Relaxed structures: R3m InGaZnO4(11-20) on P42/mnm MgF2(110)

2 cells of InGaZnO4(11-20) on 5 of MgF2(110), with [1-10-1] along [1-1-2]; the film is strained by +4.9% and −4.8% in the plane and +0.5% along its normal. The learned potential PET-MAD placed the film on the substrate, for up to three pairs of terminations. DFT then relaxed up to 6 Å on each side of the interface, with the rest of the substrate held and the rest of the film rigid, and the same atoms of each slab alone.

The interface (120 F, 22 Ga, 22 In, 60 Mg, 88 O and 22 Zn atoms), relaxed in r2SCAN+rVV10:
334
Lattice="-6.0533 6.4861 0 -9.08 -6.4861 0 0 0 50.4" pbc="T T F"
F -9.083 -6.48 6.621
F -12.109 0.006 6.621
F -9.083 0.006 6.621
F -6.056 0.006 6.621
F -3.029 0.006 6.621
F -10.592 -4.469 7.819
F -7.565 -4.469 7.819
F -10.591 -2.017 7.808
F -7.565 -2.017 7.808
F -4.538 -2.017 7.808
Mg -13.622 0.001 7.772
Mg -10.595 0.001 7.772
Mg -7.568 0.001 7.772
Mg -4.542 0.001 7.772
Mg -1.515 0.001 7.772
F -10.592 2.018 7.819
F -7.565 2.018 7.819
F -4.538 2.018 7.819
F -7.565 4.469 7.808
F -4.538 4.469 7.808
Mg -12.105 -3.242 8.027
Mg -9.078 -3.242 8.027
Mg -6.052 -3.243 8.027
Mg -9.078 3.244 8.027
Mg -6.052 3.244 8.027
F -12.109 -0.004 9.177
F -9.082 -0.004 9.177
F -6.055 -0.004 9.177
F -3.029 -0.004 9.177
F -6.055 6.482 9.177
F -12.107 -3.238 9.934
F -9.08 -3.238 9.934
F -6.053 -3.238 9.934
F -9.08 3.248 9.934
F -6.053 3.248 9.934
F -7.566 -5.198 11.183
Mg -10.593 -3.241 11.231
Mg -7.567 -3.241 11.231
Mg -4.54 -3.241 11.231
F -13.619 -1.285 11.188
F -10.593 -1.285 11.188
F -7.566 -1.285 11.188
F -4.539 -1.285 11.188
Mg -12.106 0 11.15
Mg -9.08 0 11.15
Mg -6.053 0 11.15
Mg -3.026 0 11.15
Mg 0 0 11.15
F -10.593 1.288 11.183
F -7.566 1.288 11.183
F -4.54 1.288 11.183
F -1.513 1.288 11.183
Mg -7.567 3.245 11.231
Mg -4.54 3.245 11.231
F -7.566 5.201 11.188
F -9.08 -3.243 12.481
F -6.053 -3.243 12.481
F -9.08 3.243 12.481
F -6.053 3.243 12.481
F -3.027 3.243 12.481
F -12.107 0 13.165
F -9.08 0 13.165
F -6.053 0 13.165
F -3.027 0 13.165
F 0 0 13.165
F -10.593 -4.523 14.445
F -7.567 -4.523 14.445
Mg -9.08 -3.243 14.445
Mg -6.053 -3.243 14.445
F -10.593 -1.963 14.445
F -7.567 -1.963 14.445
F -4.54 -1.963 14.445
Mg -13.62 0 14.445
Mg -10.593 0 14.445
Mg -7.567 0 14.445
Mg -4.54 0 14.445
Mg -1.513 0 14.445
F -10.593 1.963 14.445
F -7.567 1.963 14.445
F -4.54 1.963 14.445
Mg -9.08 3.243 14.445
Mg -6.053 3.243 14.445
Mg -3.027 3.243 14.445
F -7.567 4.523 14.445
F -4.54 4.523 14.445
F -12.107 0 15.724
F -9.08 0 15.724
F -6.053 0 15.724
F -3.027 0 15.724
F 0 0 15.724
F -9.08 -3.243 16.408
F -6.053 -3.243 16.408
F -9.08 3.243 16.408
F -6.053 3.243 16.408
F -3.027 3.243 16.408
F -7.567 -5.206 17.688
Mg -10.593 -3.243 17.688
Mg -7.567 -3.243 17.688
Mg -4.54 -3.243 17.688
F -13.62 -1.28 17.688
F -10.593 -1.28 17.688
F -7.567 -1.28 17.688
F -4.54 -1.28 17.688
Mg -12.107 0 17.688
Mg -9.08 0 17.688
Mg -6.053 0 17.688
Mg -3.027 0 17.688
Mg 0 0 17.688
F -10.593 1.28 17.688
F -7.567 1.28 17.688
F -4.54 1.28 17.688
F -1.513 1.28 17.688
Mg -7.567 3.243 17.688
Mg -4.54 3.243 17.688
F -7.567 5.206 17.688
F -9.08 -3.243 18.967
F -6.053 -3.243 18.967
F -9.08 3.243 18.967
F -6.053 3.243 18.967
F -3.027 3.243 18.967
F -12.107 0 19.651
F -9.08 0 19.651
F -6.053 0 19.651
F -3.027 0 19.651
F 0 0 19.651
F -7.558 4.515 20.849
Mg -6.072 -3.231 20.939
F -10.583 -1.978 20.915
F -7.574 -1.965 20.898
F -4.552 -1.977 20.9
Mg -13.622 -0.023 20.863
Mg -10.561 -0.018 20.95
Mg -1.555 -0.016 20.95
Mg -6.051 3.238 20.894
Mg -3.022 3.234 20.931
Mg -9.076 3.25 20.886
F -4.537 4.505 20.862
F -10.578 -4.532 20.997
F -7.564 -4.54 20.979
Mg -9.07 -3.239 20.971
Mg -7.554 -0.018 21.027
Mg -4.53 -0.021 21.027
F -7.566 1.948 20.981
F -4.545 1.947 20.992
F -10.603 1.959 21.009
F -12.136 -0.12 22.162
F -6.038 6.395 22.159
F -9.096 -0.083 22.31
F -6.027 -0.118 22.35
F -3.006 -0.069 22.296
F -9.049 3.434 22.805
F -6.059 3.394 22.833
F -12.114 -3.123 22.884
F -6.121 -3.086 22.924
F -9.027 -3.137 22.97
F -7.533 1.249 24.009
F -10.692 1.259 23.972
Mg -10.557 3.245 24.004
Mg -6.043 6.464 24.032
F -7.551 -5.246 24.123
Mg -12.119 -0.026 24.052
Mg -7.556 3.261 24.097
Mg -10.579 -3.205 24.191
F -1.438 1.255 24.191
Mg -4.644 3.223 24.161
F -13.632 -1.253 24.339
F -4.516 1.219 24.271
Mg -7.521 -3.261 24.423
F -10.627 -1.217 24.498
Mg -6.065 0.069 24.472
Mg -9.122 0.195 24.472
F -7.526 5.254 24.476
F -7.618 -1.233 24.644
F -4.518 -1.261 24.69
Mg -2.961 0.092 24.781
F -9.08 2.849 25.173
F -3.119 3.043 25.269
F -5.783 -3.427 25.402
F -6.165 2.995 25.354
F -9.127 -3.536 25.478
O -9.028 0.558 26.566
O -2.646 0.805 26.729
O -6.228 0.078 26.828
O -7.665 -5.446 27.065
In -5.088 -2.17 27.138
Zn -8.373 2.445 27.098
In -9.717 -5.011 27.201
O -7.163 -2.435 27.23
Ga -7.906 -0.771 27.167
Ga -3.487 2.624 27.164
O -4.602 4.108 27.208
O -9.078 4.262 27.213
O -10.897 -3.167 27.351
Zn -13.061 -0.651 27.515
O -7.02 2.389 28.527
In -2.688 -0.673 28.617
Ga -5.809 0.805 28.571
O -11.087 2.611 28.631
O -6.635 6.02 28.608
In -7.149 -4.022 28.699
O -11.521 -0.697 28.715
O -4.276 1.859 28.708
Zn -5.908 4.081 28.651
Ga -10.336 -2.314 28.834
O -8.893 -1.094 28.797
O -4.805 -0.866 28.836
Zn -10.267 0.801 28.761
O -9.219 -3.995 29.017
O -6.554 0.4 30.342
O -2.509 0.747 30.35
O -4.746 4.101 30.31
In -9.445 -5.626 30.4
O -11.192 -2.86 30.43
O -7.005 -2.491 30.374
In -4.868 -2.384 30.39
Zn -12.58 -0.811 30.444
Ga -8.008 -0.775 30.417
O -9.177 0.947 30.393
O -13.348 1.021 30.402
Ga -3.573 2.432 30.359
Zn -7.955 2.501 30.36
O -8.793 4.315 30.367
O -9.329 -4.119 32.037
In -7.201 -3.963 32.037
Ga -10.344 -2.402 32.035
O -8.815 -1.299 32.036
O -4.789 -0.876 32.037
O -11.436 -0.724 32.037
In -2.661 -0.72 32.037
Ga -5.804 0.841 32.035
Zn -10.242 0.893 32.037
O -4.275 1.944 32.036
O -6.896 2.519 32.037
O -11.118 2.687 32.037
Zn -5.702 4.136 32.037
O -6.578 5.93 32.037
In -9.471 -5.585 33.7
O -11.085 -2.92 33.699
O -7.059 -2.497 33.7
In -4.931 -2.342 33.7
Ga -8.074 -0.781 33.699
Zn -12.512 -0.728 33.701
O -6.545 0.323 33.699
O -2.519 0.746 33.7
O -9.166 0.897 33.701
O -13.388 1.065 33.701
Zn -7.972 2.515 33.701
Ga -3.534 2.462 33.699
O -4.626 4.14 33.701
O -8.848 4.308 33.701
O -9.329 -4.119 35.364
In -7.201 -3.964 35.364
Ga -10.344 -2.402 35.362
O -8.815 -1.299 35.363
O -4.789 -0.876 35.364
O -11.436 -0.724 35.364
In -2.661 -0.72 35.364
Ga -5.804 0.841 35.362
Zn -10.242 0.893 35.364
O -4.275 1.944 35.363
O -6.896 2.519 35.364
O -11.118 2.687 35.364
Zn -5.702 4.136 35.364
O -6.578 5.93 35.364
In -9.471 -5.585 37.027
O -11.085 -2.92 37.026
O -7.059 -2.497 37.027
In -4.931 -2.342 37.027
Ga -8.074 -0.781 37.026
Zn -12.512 -0.728 37.028
O -6.545 0.323 37.026
O -2.519 0.746 37.027
O -9.166 0.897 37.028
O -13.388 1.065 37.028
Zn -7.972 2.515 37.028
Ga -3.534 2.462 37.026
O -4.626 4.14 37.028
O -8.848 4.308 37.028
O -9.329 -4.119 38.691
In -7.201 -3.964 38.691
Ga -10.344 -2.402 38.689
O -8.815 -1.299 38.69
O -4.789 -0.876 38.691
O -11.436 -0.724 38.691
In -2.661 -0.72 38.691
Ga -5.804 0.841 38.689
Zn -10.242 0.893 38.691
O -4.275 1.944 38.69
O -6.896 2.519 38.691
O -11.118 2.687 38.691
Zn -5.702 4.136 38.691
O -6.578 5.93 38.691
In -9.426 -5.633 40.334
O -11.144 -2.846 40.343
In -4.886 -2.389 40.334
Zn -12.532 -0.768 40.33
Ga -8.06 -0.789 40.322
O -6.604 0.397 40.343
Zn -7.992 2.475 40.33
Ga -3.52 2.454 40.322
O -7.019 -2.492 40.365
O -2.479 0.751 40.365
O -9.232 0.913 40.381
O -13.347 1.051 40.361
O -4.692 4.156 40.381
O -8.807 4.294 40.361
O -9.275 -4.047 41.794
O -4.735 -0.804 41.794
O -8.851 -1.268 41.935
O -4.311 1.975 41.935
Ga -10.358 -2.361 42.022
Ga -5.818 0.882 42.022
In -7.203 -3.954 42.11
O -11.536 -0.736 42.104
In -2.663 -0.711 42.11
Zn -10.305 0.827 42.068
O -6.996 2.507 42.104
O -11.156 2.698 42.117
Zn -5.765 4.071 42.068
O -6.616 5.941 42.117
Zn -13.005 -0.693 43.404
Zn -8.465 2.55 43.404
In -9.714 -5.195 43.541
In -5.174 -1.952 43.541
Ga -7.953 -0.667 43.505
Ga -3.413 2.576 43.505
O -10.812 -3.134 43.648
O -6.272 0.109 43.648
O -7.67 -5.455 43.68
O -3.13 -2.212 43.68
O -9.101 0.776 43.693
O -4.561 4.019 43.693
O -7.186 -2.391 43.775
O -2.646 0.852 43.775

The strained slab of R3m InGaZnO4(11-20) alone (22 Ga, 22 In, 88 O and 22 Zn atoms), relaxed in r2SCAN+rVV10:
154
Lattice="-6.0533 6.4861 0 -9.08 -6.4861 0 0 0 30.24" pbc="T T F"
O -7.188 -2.399 6.723
O -2.648 0.844 6.722
O -7.668 -5.457 6.806
O -10.818 -3.144 6.844
O -3.128 -2.214 6.806
O -6.278 0.099 6.844
O -9.097 0.769 6.793
O -4.557 4.012 6.793
In -9.712 -5.199 6.952
In -5.172 -1.956 6.952
Ga -7.955 -0.677 6.981
Ga -3.416 2.566 6.981
Zn -13.01 -0.697 7.093
Zn -8.47 2.546 7.093
In -7.199 -3.959 8.38
O -11.532 -0.74 8.382
In -2.659 -0.716 8.38
Zn -10.306 0.829 8.42
O -6.992 2.503 8.383
O -11.148 2.699 8.362
Zn -5.766 4.072 8.42
O -6.608 5.942 8.362
Ga -10.357 -2.368 8.463
Ga -5.817 0.875 8.463
O -8.854 -1.273 8.551
O -4.314 1.971 8.551
O -9.276 -4.057 8.693
O -4.736 -0.814 8.693
O -11.142 -2.854 10.14
O -7.018 -2.5 10.116
O -6.602 0.39 10.14
O -2.478 0.743 10.116
O -9.227 0.909 10.104
O -13.341 1.052 10.122
O -4.687 4.152 10.104
O -8.801 4.295 10.122
In -9.422 -5.64 10.154
In -4.882 -2.397 10.154
Zn -12.532 -0.766 10.155
Ga -8.057 -0.795 10.161
Ga -3.517 2.448 10.161
Zn -7.992 2.478 10.156
O -9.327 -4.124 11.793
In -7.199 -3.969 11.794
Ga -10.342 -2.407 11.792
O -8.813 -1.304 11.792
O -4.787 -0.881 11.793
O -11.435 -0.729 11.794
In -2.659 -0.726 11.794
Ga -5.802 0.836 11.792
Zn -10.24 0.888 11.794
O -4.273 1.939 11.792
O -6.895 2.514 11.794
O -11.116 2.681 11.794
Zn -5.7 4.131 11.794
O -6.576 5.925 11.794
In -9.469 -5.59 13.457
O -11.083 -2.925 13.456
O -7.057 -2.502 13.457
In -4.929 -2.347 13.457
Ga -8.072 -0.786 13.456
Zn -12.51 -0.733 13.458
O -6.543 0.318 13.456
O -2.517 0.741 13.457
O -9.165 0.892 13.458
O -13.386 1.06 13.457
Zn -7.97 2.51 13.458
Ga -3.532 2.457 13.456
O -4.625 4.135 13.458
O -8.846 4.303 13.457
O -9.327 -4.124 15.121
In -7.199 -3.969 15.121
Ga -10.342 -2.407 15.119
O -8.813 -1.304 15.12
O -4.787 -0.881 15.121
O -11.435 -0.729 15.121
In -2.659 -0.726 15.121
Ga -5.802 0.836 15.119
Zn -10.24 0.888 15.121
O -4.273 1.939 15.12
O -6.895 2.514 15.121
O -11.116 2.681 15.121
Zn -5.7 4.131 15.121
O -6.576 5.925 15.121
In -9.469 -5.59 16.784
O -11.083 -2.925 16.783
O -7.057 -2.502 16.784
In -4.929 -2.347 16.784
Ga -8.072 -0.786 16.783
Zn -12.51 -0.733 16.785
O -6.543 0.318 16.783
O -2.517 0.741 16.784
O -9.165 0.892 16.785
O -13.386 1.06 16.784
Zn -7.97 2.51 16.785
Ga -3.532 2.457 16.783
O -4.625 4.135 16.785
O -8.846 4.303 16.784
O -9.327 -4.124 18.448
In -7.199 -3.969 18.448
Ga -10.342 -2.407 18.446
O -8.813 -1.304 18.447
O -4.787 -0.881 18.448
O -11.435 -0.729 18.448
In -2.659 -0.726 18.448
Ga -5.802 0.836 18.446
Zn -10.24 0.888 18.448
O -4.273 1.939 18.447
O -6.895 2.514 18.448
O -11.116 2.681 18.448
Zn -5.7 4.131 18.448
O -6.576 5.925 18.448
In -9.424 -5.638 20.091
O -11.143 -2.851 20.1
O -7.017 -2.497 20.122
In -4.884 -2.395 20.091
Zn -12.53 -0.773 20.087
Ga -8.058 -0.794 20.079
O -6.603 0.392 20.1
O -2.477 0.746 20.122
O -9.23 0.907 20.138
O -13.345 1.046 20.118
Ga -3.518 2.449 20.079
Zn -7.99 2.47 20.087
O -4.69 4.15 20.138
O -8.805 4.289 20.118
O -9.274 -4.052 21.55
O -4.734 -0.809 21.55
O -8.849 -1.273 21.692
O -4.309 1.97 21.692
Ga -10.357 -2.367 21.779
Zn -10.304 0.822 21.825
Ga -5.817 0.876 21.779
Zn -5.764 4.065 21.825
In -7.202 -3.959 21.867
O -11.534 -0.741 21.861
In -2.662 -0.716 21.867
O -6.994 2.502 21.861
O -11.154 2.692 21.874
O -6.614 5.936 21.874
Zn -13.003 -0.698 23.16
Zn -8.463 2.545 23.16
In -9.713 -5.2 23.298
In -5.173 -1.957 23.298
Ga -7.952 -0.673 23.262
Ga -3.412 2.57 23.262
O -7.668 -5.46 23.437
O -10.81 -3.139 23.405
O -3.128 -2.217 23.437
O -6.27 0.104 23.405
O -7.184 -2.396 23.531
O -9.099 0.77 23.45
O -2.644 0.847 23.531
O -4.559 4.014 23.45
